Relaxed structures: P-43m Cu3TaSe4(110) on I-42d CuInSe2(110)

2 cells of Cu3TaSe4(110) on 2 of CuInSe2(110), with [1-10] along [1-10]; the film is strained by +3.3% and +3.0% in the plane and −1.9% along its normal. The learned potential PET-MAD placed the film on the substrate, for up to three pairs of terminations. DFT then relaxed up to 6 Å on each side of the interface, with the rest of the substrate held and the rest of the film rigid, and the same atoms of each slab alone.

The interface (52 Cu, 22 In, 84 Se and 10 Ta atoms), relaxed in r2SCAN+rVV10:
168
Lattice="4.7131 6.689 0 -9.4933 6.689 0 0 0 56" pbc="T T F"
Se -6.941 7.616 6.921
Se 0.162 7.616 6.921
Se -2.388 4.078 7.088
Se -4.778 10.767 7.088
In -9.012 6.515 7.793
In -1.908 6.515 7.793
Cu -6.826 9.763 7.81
Cu 0.277 9.763 7.81
Cu -6.184 6.815 9.03
Cu 0.919 6.815 9.03
Se -5.91 4.343 9.134
Se 1.193 4.343 9.134
In -1.187 3.265 9.235
In -3.577 9.954 9.235
Se -3.761 7.378 9.366
Se 3.342 7.378 9.366
Se -7.209 7.451 11.134
Se -0.106 7.451 11.134
Cu -2.399 6.683 11.241
Cu 4.705 6.683 11.241
In -4.744 3.377 11.257
In 2.359 3.377 11.257
Se -2.302 4.273 11.392
Se -4.692 10.962 11.392
Se -1.115 0.937 13.182
Se -3.506 7.626 13.182
Cu -1.195 3.345 13.306
In -5.942 6.689 13.306
In 1.161 6.689 13.306
Cu -3.585 10.034 13.306
Se 1.099 4.08 13.429
Se -1.291 10.769 13.429
Se -2.453 4.08 15.228
Se -4.843 10.769 15.228
In 0 0 15.351
Cu -4.747 3.344 15.351
Cu 2.357 3.344 15.351
In -2.39 6.689 15.351
Se -7.057 7.626 15.475
Se 0.046 7.626 15.475
Se -5.862 4.282 17.273
Se 1.241 4.282 17.273
In -1.195 3.345 17.397
Cu -5.942 6.689 17.397
Cu 1.161 6.689 17.397
In -3.585 10.034 17.397
Se -3.648 7.424 17.521
Se 3.455 7.424 17.521
Se -7.199 7.424 19.319
Se -0.096 7.424 19.319
Cu 0 0 19.443
In -4.747 3.344 19.443
In 2.357 3.344 19.443
Cu -2.39 6.689 19.443
Se -2.31 4.282 19.566
Se -4.701 10.971 19.566
Se -1.115 0.937 21.365
Se -3.506 7.626 21.365
Cu -1.195 3.345 21.488
In -5.942 6.689 21.488
In 1.161 6.689 21.488
Cu -3.585 10.034 21.488
Se 1.099 4.08 21.612
Se -1.291 10.769 21.612
Se -2.455 4.072 23.399
Se -4.84 10.77 23.404
Cu -4.747 3.35 23.536
Cu 2.353 3.35 23.547
In -2.403 6.677 23.533
In 4.698 6.691 23.537
Se -7.071 7.626 23.664
Se 0.034 7.63 23.653
Se 1.203 4.331 25.427
Se -5.805 4.379 25.444
In -3.474 10.066 25.529
In -1.223 3.36 25.594
Cu 1.143 6.761 25.612
Se 3.44 7.439 25.692
Se -3.74 7.462 25.652
Cu -6.132 6.818 25.753
In -6.932 9.518 27.012
Cu -2.214 6.404 27.058
In 0.128 9.877 27.425
Cu -9.373 6.75 27.511
Se -0.111 7.322 27.559
Se -4.827 10.979 27.579
Se -2.24 4.209 27.817
Se -7.104 7.209 27.879
Cu 1.181 7.247 29.487
Cu -3.575 10.592 29.492
Se 3.545 7.5 29.564
Se -1.214 10.852 29.594
Ta -2.288 1.736 31.537
Se -2.348 4.147 31.531
Cu -4.667 3.39 31.632
Ta -7.051 5.093 31.571
Cu -9.438 6.734 31.599
Se -7.113 7.489 31.564
Se 0.084 7.638 31.567
Se -4.667 10.977 31.57
Se -1.143 0.929 33.546
Cu -1.133 3.407 33.493
Se 1.197 4.275 33.466
Cu -5.877 6.747 33.505
Cu 1.273 6.749 33.507
Se -3.549 7.614 33.466
Cu -3.474 10.08 33.507
Se -5.892 4.272 33.556
Cu 2.407 3.431 35.447
Se -2.284 4.297 35.442
Ta 0.024 5.103 35.44
Cu -2.339 6.775 35.447
Se 0.009 7.548 35.445
Se -7.031 7.642 35.442
Ta -4.723 8.447 35.44
Se -4.738 10.892 35.445
Se -1.158 0.93 37.364
Cu -1.116 3.405 37.393
Se -5.905 4.274 37.364
Se 1.196 4.272 37.42
Cu -5.863 6.75 37.393
Cu 1.242 6.746 37.393
Se -3.551 7.617 37.42
Cu -3.505 10.09 37.393
Cu 0.051 0.086 39.347
Ta -2.333 1.758 39.34
Cu -4.696 3.431 39.347
Se -2.348 4.203 39.344
Ta -7.079 5.102 39.34
Se -7.094 7.548 39.344
Se 0.073 7.642 39.342
Se -4.674 10.986 39.342
Se -1.161 0.928 41.32
Cu -1.115 3.401 41.293
Se -5.908 4.272 41.32
Se 1.198 4.274 41.264
Cu -5.862 6.746 41.293
Cu 1.24 6.75 41.293
Se -3.548 7.619 41.264
Cu -3.506 10.095 41.293
Cu 2.407 3.431 43.246
Se -2.284 4.297 43.241
Ta 0.024 5.103 43.24
Cu -2.339 6.775 43.246
Se 0.009 7.548 43.244
Se -7.031 7.642 43.241
Ta -4.723 8.447 43.24
Se -4.738 10.892 43.244
Cu 1.309 6.735 45.147
Cu -3.438 10.079 45.147
Se -1.143 0.975 45.163
Cu -1.141 3.459 45.217
Se -5.89 4.32 45.163
Se 1.2 4.273 45.217
Cu -5.888 6.804 45.217
Se -3.546 7.617 45.217
Se 0.039 7.601 47.038
Se -4.707 10.946 47.038
Cu -4.705 3.397 47.1
Cu -9.452 6.741 47.1
Ta -2.319 1.752 47.163
Se -2.38 4.155 47.191
Ta -7.066 5.096 47.163
Se -7.127 7.5 47.191
Cu 1.386 6.543 48.612
Cu -3.36 9.888 48.612
Se 3.491 7.36 49.091
Se -1.256 10.704 49.091

The strained slab of P-43m Cu3TaSe4(110) alone (30 Cu, 40 Se and 10 Ta atoms), relaxed in r2SCAN+rVV10:
80
Lattice="4.7131 6.689 0 -9.4933 6.689 0 0 0 33.6" pbc="T T F"
Se 3.508 7.429 7.051
Se -1.236 10.777 7.05
Cu 1.366 6.653 7.448
Cu -3.379 10.001 7.444
Se -2.383 4.157 8.944
Se -7.131 7.502 8.945
Cu 0.034 0.051 9.047
Ta -2.322 1.75 9.002
Cu -4.712 3.397 9.046
Ta -7.068 5.096 9.002
Se 0.027 7.607 9.087
Se -4.719 10.95 9.086
Cu -1.161 3.448 10.924
Se 1.185 4.287 10.927
Cu -5.908 6.793 10.924
Se -3.561 7.632 10.927
Se -1.146 0.968 11.004
Se -5.892 4.313 11.004
Cu 1.283 6.762 10.986
Cu -3.463 10.106 10.986
Cu 2.393 3.445 12.906
Se -2.299 4.312 12.901
Ta 0.009 5.117 12.9
Cu -2.354 6.79 12.906
Se -0.006 7.562 12.904
Se -7.045 7.656 12.901
Ta -4.737 8.462 12.9
Se -4.752 10.907 12.904
Se -1.173 0.944 14.824
Se -5.919 4.289 14.824
Cu -1.131 3.42 14.852
Se 1.181 4.287 14.879
Cu -5.877 6.765 14.852
Cu 1.227 6.76 14.852
Se -3.566 7.631 14.879
Cu -3.52 10.105 14.852
Cu 0.036 0.101 16.806
Ta -2.347 1.773 16.799
Cu -4.711 3.445 16.806
Se -2.362 4.218 16.803
Ta -7.094 5.117 16.799
Se -7.109 7.562 16.803
Se 0.058 7.656 16.801
Se -4.689 11.001 16.801
Se 1.184 4.289 18.723
Se -3.563 7.633 18.723
Se -1.175 0.942 18.779
Cu -1.13 3.416 18.752
Se -5.922 4.287 18.779
Cu -5.876 6.76 18.752
Cu 1.226 6.765 18.752
Cu -3.521 10.109 18.752
Cu 2.393 3.445 20.706
Se -2.299 4.312 20.7
Ta 0.009 5.117 20.699
Cu -2.354 6.79 20.706
Se -0.006 7.562 20.703
Se -7.045 7.656 20.7
Ta -4.737 8.462 20.699
Se -4.752 10.907 20.703
Se -1.158 0.99 22.622
Se -5.904 4.334 22.622
Cu 1.294 6.749 22.607
Cu -3.453 10.094 22.607
Cu -1.156 3.474 22.676
Se 1.186 4.287 22.677
Cu -5.903 6.819 22.676
Se -3.561 7.632 22.677
Se 0.025 7.616 24.498
Se -4.722 10.96 24.498
Cu 0.027 0.067 24.559
Ta -2.334 1.766 24.623
Cu -4.72 3.411 24.559
Ta -7.08 5.111 24.623
Se -2.395 4.17 24.651
Se -7.141 7.514 24.651
Cu 1.372 6.558 26.071
Cu -3.375 9.902 26.071
Se 3.477 7.374 26.55
Se -1.27 10.719 26.55
